Relaxed structures: R-3m Ba3Nb2O8(01-15) on F-43m AlSb(110)

2 cells of Ba3Nb2O8(01-15) on 5 of AlSb(110), with [2-1-10] along [001]; the film is strained by +2.6% and −2.8% in the plane and +0.7% along its normal. The learned potential PET-MAD placed the film on the substrate, for up to three pairs of terminations. DFT then relaxed up to 6 Å on each side of the interface, with the rest of the substrate held and the rest of the film rigid, and the same atoms of each slab alone.

The interface (55 Al, 36 Ba, 24 Nb, 96 O and 55 Sb atoms), relaxed in r2SCAN+rVV10:
266
Lattice="0 6.1652 0 -21.7972 0 0 0 0 56" pbc="T T F"
Sb -19.622 1.735 6.702
Sb -15.262 1.735 6.702
Sb -10.903 1.735 6.702
Sb -6.543 1.735 6.702
Sb -2.184 1.735 6.702
Al -17.445 0.486 7.513
Al -13.085 0.486 7.513
Al -8.726 0.486 7.513
Al -4.366 0.486 7.513
Al -0.007 0.486 7.513
Al -19.615 3.056 9.03
Al -15.256 3.056 9.03
Al -10.896 3.056 9.03
Al -6.537 3.056 9.03
Al -2.177 3.056 9.03
Sb -17.436 4.606 9.169
Sb -13.076 4.606 9.169
Sb -8.717 4.606 9.169
Sb -4.357 4.606 9.169
Sb 0.002 4.606 9.169
Al -17.439 0.02 11.328
Al -13.079 0.02 11.328
Al -8.72 0.02 11.328
Al -4.36 0.02 11.328
Al -0.001 0.02 11.328
Sb -19.616 1.57 11.283
Sb -15.257 1.57 11.283
Sb -10.897 1.57 11.283
Sb -6.538 1.57 11.283
Sb -2.178 1.57 11.283
Al -19.617 3.083 13.485
Al -15.258 3.083 13.485
Al -10.899 3.083 13.485
Al -6.539 3.083 13.485
Al -2.18 3.083 13.485
Sb -17.438 4.624 13.485
Sb -13.078 4.624 13.485
Sb -8.719 4.624 13.485
Sb -4.359 4.624 13.485
Sb 0 4.624 13.485
Al -17.438 0 15.665
Al -13.078 0 15.665
Al -8.719 0 15.665
Al -4.359 0 15.665
Al 0 0 15.665
Sb -19.617 1.541 15.665
Sb -15.258 1.541 15.665
Sb -10.899 1.541 15.665
Sb -6.539 1.541 15.665
Sb -2.18 1.541 15.665
Al -19.617 3.083 17.845
Al -15.258 3.083 17.845
Al -10.899 3.083 17.845
Al -6.539 3.083 17.845
Al -2.18 3.083 17.845
Sb -17.438 4.624 17.845
Sb -13.078 4.624 17.845
Sb -8.719 4.624 17.845
Sb -4.359 4.624 17.845
Sb 0 4.624 17.845
Al -17.438 0 20.025
Al -13.078 0 20.025
Al -8.719 0 20.025
Al -4.359 0 20.025
Al 0 0 20.025
Sb -19.617 1.541 20.025
Sb -15.258 1.541 20.025
Sb -10.899 1.541 20.025
Sb -6.539 1.541 20.025
Sb -2.18 1.541 20.025
Al -19.617 3.083 22.204
Al -15.258 3.083 22.204
Al -10.899 3.083 22.204
Al -6.539 3.083 22.204
Al -2.18 3.083 22.204
Sb -17.438 4.624 22.204
Sb -13.078 4.624 22.204
Sb -8.719 4.624 22.204
Sb -4.359 4.624 22.204
Sb 0 4.624 22.204
Sb -10.918 1.498 24.323
Sb -6.534 1.498 24.339
Al -21.776 0.005 24.441
Al -17.432 0.006 24.416
Sb -2.172 1.52 24.371
Sb -19.609 1.575 24.415
Sb -15.274 1.565 24.379
Al -4.352 6.14 24.38
Al -13.107 6.162 24.374
Al -8.734 6.16 24.352
Al -10.932 2.994 26.495
Al -6.613 3.028 26.492
Al -15.269 3.131 26.544
Al -2.076 3.073 26.522
Sb -8.773 4.547 26.451
Sb -4.359 4.491 26.531
Sb -13.056 4.609 26.523
Al -19.565 3.157 26.584
Sb -21.765 4.678 26.71
Sb -17.422 4.746 26.691
Al -4.406 0.405 28.113
Sb -6.686 1.545 28.699
Al -8.821 5.98 28.65
Al -12.979 6.092 28.734
Al -17.451 0.362 28.782
Sb -10.836 1.645 28.756
Sb -15.105 1.7 28.752
Sb -2.216 1.661 28.773
Sb -19.557 1.934 28.871
Al -0.63 5.73 29.108
O -8.856 4.912 30.076
O -12.993 4.961 30.128
O -1.787 4.837 30.195
O -17.703 5.851 30.478
O -21.345 5.88 30.559
Nb -19.542 0.025 31.189
Nb -13.112 3.346 31.307
O -12.943 1.529 31.425
Nb -8.38 3.518 31.417
Ba -4.015 3.088 31.51
Ba -21.645 3.192 31.518
Ba -17.358 3.244 31.453
O -6.585 3.687 31.475
Ba -10.819 0.04 31.657
Ba -15.104 0.112 31.662
Nb -2.077 6.035 31.724
Ba -6.549 0.188 31.774
O -3.9 5.945 31.933
O -8.772 1.804 32.065
O -14.772 3.636 32.05
O -1.683 1.587 32.241
O -19.515 4.66 32.243
O -19.631 1.395 32.387
O -11.98 3.912 32.639
O -8.896 4.591 32.825
O -1.364 5.065 33.117
O -16.765 1.769 33.637
O -5.821 1.81 33.672
O -14.017 0.198 33.843
O -16.865 4.85 33.766
O -3.324 3.269 33.919
O -6.045 5.071 33.999
O -10.881 0.414 34.254
O -21.771 3.028 34.274
Nb -17.03 0.27 34.721
Nb -6.081 3.354 34.71
Ba -21.477 0.351 34.823
Ba -19.144 3.326 34.787
Ba -10.429 3.349 34.77
Ba -3.941 0.261 34.928
Ba -8.222 0.353 34.866
Ba -14.82 3.391 34.85
Nb -1.756 3.35 34.892
Nb -12.602 0.261 34.983
O -18.773 0.336 35.33
O -7.804 3.129 35.365
O -12.817 1.793 35.966
O -1.922 1.803 35.976
O -12.821 4.886 35.976
O -1.919 4.876 35.966
O -15.884 0.279 36.166
O -4.985 3.361 36.166
O -6.726 0.229 36.849
O -17.625 3.312 36.849
O -20.702 1.811 37.049
O -9.773 1.803 37.033
O -20.672 4.885 37.033
O -9.804 4.894 37.049
O -3.853 0.265 37.626
O -14.752 3.347 37.626
Nb -10.038 0.273 38.053
Ba -1.255 0.262 38.132
Ba -12.153 3.344 38.132
Nb -20.936 3.355 38.053
Ba -18.703 0.271 38.165
Ba -14.358 0.258 38.202
Ba -3.459 3.34 38.202
Ba -7.805 3.353 38.165
Nb -5.576 0.254 38.282
Nb -16.474 3.337 38.282
O -11.76 0.29 38.706
O -0.862 3.373 38.706
O -16.727 1.803 39.298
O -5.825 1.793 39.289
O -16.724 4.876 39.289
O -5.829 4.886 39.298
O -8.892 0.279 39.488
O -19.79 3.361 39.488
O -21.532 0.229 40.172
O -10.633 3.312 40.172
O -13.71 1.811 40.372
O -2.781 1.803 40.356
O -13.68 4.885 40.356
O -2.812 4.894 40.372
O -18.659 0.265 40.949
O -7.76 3.347 40.949
Nb -3.046 0.273 41.375
Nb -13.944 3.355 41.375
Ba -16.06 0.262 41.455
Ba -11.712 0.271 41.488
Ba -7.366 0.258 41.524
Ba -18.264 3.34 41.524
Ba -5.161 3.344 41.455
Ba -0.813 3.353 41.488
Nb -20.381 0.254 41.604
Nb -9.482 3.337 41.604
O -4.768 0.29 42.029
O -15.667 3.373 42.029
O -20.631 1.793 42.611
O -9.735 1.803 42.621
O -20.634 4.886 42.621
O -9.732 4.876 42.611
O -1.9 0.279 42.811
O -12.798 3.361 42.811
O -14.54 0.229 43.495
O -3.641 3.312 43.495
O -17.587 1.803 43.679
O -6.718 1.811 43.694
O -17.617 4.894 43.694
O -6.688 4.885 43.679
O -11.696 0.052 44.253
O -0.798 3.135 44.253
Nb -17.791 0.281 44.719
Nb -6.892 3.363 44.719
Ba -9.038 0.322 44.788
Ba -4.751 0.311 44.83
Ba -0.336 0.361 44.803
Ba -19.937 3.405 44.788
Ba -15.65 3.394 44.83
Ba -11.235 3.443 44.803
Nb -13.397 0.29 44.933
Nb -2.498 3.372 44.933
O -19.496 0.327 45.46
O -8.598 3.41 45.46
O -13.504 1.979 45.716
O -2.605 5.062 45.716
O -16.482 0.314 46.011
O -5.583 3.397 46.011
O -2.789 1.926 46.077
O -13.688 5.009 46.077
O -7.213 0.466 46.551
O -18.112 3.549 46.551
O -10.701 1.549 46.751
O -21.6 4.631 46.751
O -21.639 1.593 47.53
O -10.74 4.676 47.53
O -4.546 0.002 47.785
O -15.444 3.085 47.785
Ba -2.03 0.124 47.93
Ba -12.929 3.206 47.93
Nb -10.994 0.293 48.103
Nb -0.096 3.375 48.103
Nb -6.364 0.16 48.169
Ba -8.621 3.024 48.184
Nb -17.262 3.242 48.169
Ba -19.52 6.106 48.184
Ba -15.432 0.204 48.293
Ba -4.534 3.286 48.293
O -12.749 0.578 48.714
O -1.851 3.66 48.714
O -17.665 1.611 48.918
O -6.766 4.694 48.918
O -6.476 1.72 49.128
O -17.375 4.803 49.128
O -9.749 0.852 49.281
O -20.647 3.935 49.281

The strained slab of R-3m Ba3Nb2O8(01-15) alone (36 Ba, 24 Nb and 96 O atoms), relaxed in r2SCAN+rVV10:
156
Lattice="0 6.1652 0 -21.7972 0 0 0 0 32" pbc="T T F"
O -9.77 2.783 6.55
O -20.669 5.865 6.55
O -13.05 1.885 6.679
O -2.152 4.968 6.679
O -1.826 1.981 6.931
O -12.725 5.063 6.931
O -6.781 3.017 7.131
O -17.679 6.1 7.131
Ba -14.987 0.297 7.542
Ba -4.088 3.38 7.542
Nb -19.427 0.23 7.739
Nb -2.263 0.349 7.657
Ba -10.896 0.602 7.665
Nb -8.529 3.313 7.739
Nb -13.161 3.431 7.657
Ba -21.795 3.685 7.665
Ba -6.603 0.388 7.898
Ba -17.501 3.471 7.898
O -4.08 0.538 8.031
O -14.979 3.62 8.031
O -19.683 2.008 8.33
O -8.784 5.09 8.33
O -8.838 2.054 9.081
O -19.737 5.136 9.081
O -12.329 3.069 9.275
O -1.43 6.152 9.275
O -13.944 0.165 9.829
O -16.721 1.69 9.761
O -3.045 3.248 9.829
O -5.822 4.773 9.761
O -6.023 1.64 10.094
O -16.922 4.723 10.094
O -10.925 0.18 10.381
O -0.027 3.263 10.381
Nb -17.015 0.238 10.894
Nb -6.117 3.321 10.894
Ba -21.389 0.217 11.045
Ba -8.286 0.168 11.026
Ba -3.873 0.24 10.997
Ba -19.184 3.25 11.026
Ba -14.772 3.323 10.997
Ba -10.49 3.3 11.044
Nb -12.631 0.243 11.115
Nb -1.732 3.325 11.115
O -18.719 0.475 11.558
O -7.821 3.557 11.558
O -12.816 1.791 12.138
O -1.921 1.801 12.147
O -12.819 4.884 12.147
O -1.917 4.873 12.138
O -15.882 0.277 12.337
O -4.984 3.359 12.337
O -6.725 0.227 13.021
O -17.623 3.309 13.021
O -20.701 1.809 13.221
O -9.772 1.8 13.205
O -20.67 4.883 13.205
O -9.802 4.891 13.221
O -3.852 0.263 13.798
O -14.75 3.345 13.798
Nb -10.036 0.27 14.224
Nb -20.935 3.353 14.224
Ba -18.702 0.269 14.337
Ba -1.253 0.259 14.304
Ba -12.152 3.342 14.304
Ba -7.803 3.351 14.337
Ba -14.356 0.256 14.373
Ba -3.458 3.338 14.373
Nb -5.574 0.252 14.453
Nb -16.473 3.335 14.453
O -11.759 0.288 14.878
O -0.86 3.37 14.878
O -16.726 1.801 15.47
O -5.824 1.791 15.46
O -16.722 4.873 15.46
O -5.827 4.884 15.47
O -8.89 0.277 15.66
O -19.789 3.359 15.66
O -21.53 0.227 16.343
O -10.632 3.309 16.343
O -13.709 1.809 16.543
O -2.78 1.8 16.528
O -13.678 4.883 16.528
O -2.81 4.891 16.543
O -18.657 0.263 17.12
O -7.758 3.345 17.12
Nb -3.044 0.27 17.547
Nb -13.943 3.353 17.547
Ba -16.058 0.259 17.627
Ba -5.16 3.342 17.627
Ba -11.71 0.269 17.66
Ba -7.364 0.256 17.696
Ba -18.263 3.338 17.696
Ba -0.811 3.351 17.66
Nb -20.38 0.252 17.776
Nb -9.481 3.335 17.776
O -4.767 0.288 18.2
O -15.665 3.37 18.2
O -20.629 1.791 18.783
O -9.734 1.801 18.793
O -20.633 4.884 18.793
O -9.73 4.873 18.783
O -1.898 0.277 18.983
O -12.797 3.359 18.983
O -14.538 0.227 19.666
O -3.64 3.309 19.666
O -17.585 1.8 19.85
O -6.717 1.809 19.866
O -17.616 4.891 19.866
O -6.686 4.883 19.85
O -11.695 0.05 20.425
O -0.796 3.133 20.425
Nb -17.79 0.279 20.891
Nb -6.891 3.361 20.891
Ba -9.037 0.32 20.96
Ba -4.75 0.309 21.001
Ba -0.335 0.359 20.975
Ba -19.935 3.402 20.96
Ba -15.648 3.392 21.001
Ba -11.233 3.441 20.975
Nb -13.395 0.287 21.105
Nb -2.497 3.37 21.105
O -19.495 0.325 21.631
O -8.596 3.408 21.631
O -13.502 1.977 21.887
O -2.604 5.06 21.887
O -16.48 0.312 22.183
O -2.788 1.924 22.248
O -5.582 3.395 22.183
O -13.686 5.007 22.248
O -7.212 0.464 22.723
O -18.111 3.547 22.723
O -10.7 1.546 22.922
O -21.599 4.629 22.922
O -21.637 1.591 23.702
O -10.739 4.673 23.702
O -4.544 0 23.957
O -15.443 3.083 23.957
Ba -2.029 0.122 24.101
Ba -12.927 3.204 24.101
Nb -6.362 0.157 24.341
Nb -10.993 0.29 24.274
Nb -17.261 3.24 24.341
Nb -0.094 3.373 24.274
Ba -8.62 3.022 24.355
Ba -19.518 6.104 24.355
Ba -15.431 0.202 24.465
Ba -4.532 3.284 24.465
O -12.748 0.576 24.885
O -1.849 3.658 24.885
O -17.663 1.609 25.089
O -6.765 4.692 25.089
O -6.475 1.718 25.299
O -17.374 4.801 25.299
O -9.747 0.85 25.452
O -20.646 3.933 25.452
